Relaxed structures: MgTa2S4

In MgTa2S4, a fraction x of the S atoms was replaced by Se. Every composition used one cell of 14 atoms with 8 of these sites, and the atoms and the lattice relaxed.

MgTa2S4 (Pnnm), relaxed in r2SCAN (VASP):
{"group": "Pnnm", "cell": {"a": 5.766, "b": 12.907, "c": 3.363}, "sites": [["Mg", "2a", 0, 0, 0], ["S", "4g", 0.1723, 0.3714, 0.5], ["S", "4g", 0.1748, 0.1275, 0.5], ["Ta", "4g", 0.008, 0.2518, 0]]}

Mg2Ta4Se3S5 (Pm), relaxed in PBEsol (VASP):
{"group": "Pm", "cell": {"a": 5.793, "b": 3.385, "c": 13.277, "beta": 91.03}, "sites": [["Mg", "1a", 0.9811, 0, 0.9947], ["Mg", "1b", 0.5001, 0.5, 0.5006], ["S", "1a", 0.3002, 0, 0.8689], ["S", "1a", 0.7029, 0, 0.1343], ["S", "1b", 0.2121, 0.5, 0.3617], ["S", "1b", 0.7908, 0.5, 0.6395], ["S", "1b", 0.7941, 0.5, 0.8734], ["Se", "1a", 0.2828, 0, 0.6244], ["Se", "1a", 0.7205, 0, 0.3794], ["Se", "1b", 0.2095, 0.5, 0.1177], ["Ta", "1a", 0.0449, 0, 0.2486], ["Ta", "1a", 0.9556, 0, 0.7538], ["Ta", "1b", 0.4599, 0.5, 0.7551], ["Ta", "1b", 0.5454, 0.5, 0.2478]]}

MgTa2Se2S2 (Pnnm), relaxed in PBEsol (VASP):
{"group": "Pnnm", "cell": {"a": 5.821, "b": 13.377, "c": 3.404}, "sites": [["Mg", "2a", 0, 0, 0], ["S", "4g", 0.2177, 0.3619, 0.5], ["Se", "4g", 0.2259, 0.1203, 0.5], ["Ta", "4g", 0.0557, 0.2502, 0]]}

MgTa2Se2S2 (Pnnm), relaxed in SOGGA (VASP):
{"group": "Pnnm", "cell": {"a": 5.795, "b": 13.357, "c": 3.385}, "sites": [["Mg", "2a", 0, 0, 0], ["S", "4g", 0.2172, 0.3622, 0.5], ["Se", "4g", 0.227, 0.12, 0.5], ["Ta", "4g", 0.0559, 0.2499, 0]]}

MgTa2Se3S (Pmn21), relaxed in PBEsol (VASP):
{"group": "Pmn2_1", "cell": {"a": 3.439, "b": 5.896, "c": 13.476}, "sites": [["Mg", "2a", 0, 0.7325, 0.0031], ["S", "2a", 0, 0.4426, 0.1361], ["Se", "2a", 0, 0.0482, 0.6217], ["Se", "2a", 0, 0.0582, 0.8701], ["Se", "2a", 0, 0.452, 0.3741], ["Ta", "2a", 0, 0.7164, 0.7473], ["Ta", "2a", 0, 0.7788, 0.2476]]}

MgTa2Se4 (Pnnm), relaxed in PBEsol (VASP):
{"group": "Pnnm", "cell": {"a": 5.972, "b": 13.528, "c": 3.475}, "sites": [["Mg", "2a", 0, 0, 0], ["Se", "4g", 0.1692, 0.3724, 0.5], ["Se", "4g", 0.1813, 0.1269, 0.5], ["Ta", "4g", 0.0098, 0.2499, 0]]}

MgTa2Se4 (Pnnm), relaxed in SOGGA (VASP):
{"group": "Pnnm", "cell": {"a": 5.942, "b": 13.51, "c": 3.455}, "sites": [["Mg", "2a", 0, 0, 0], ["Se", "4g", 0.1686, 0.3727, 0.5], ["Se", "4g", 0.1821, 0.1267, 0.5], ["Ta", "4g", 0.0098, 0.2497, 0]]}
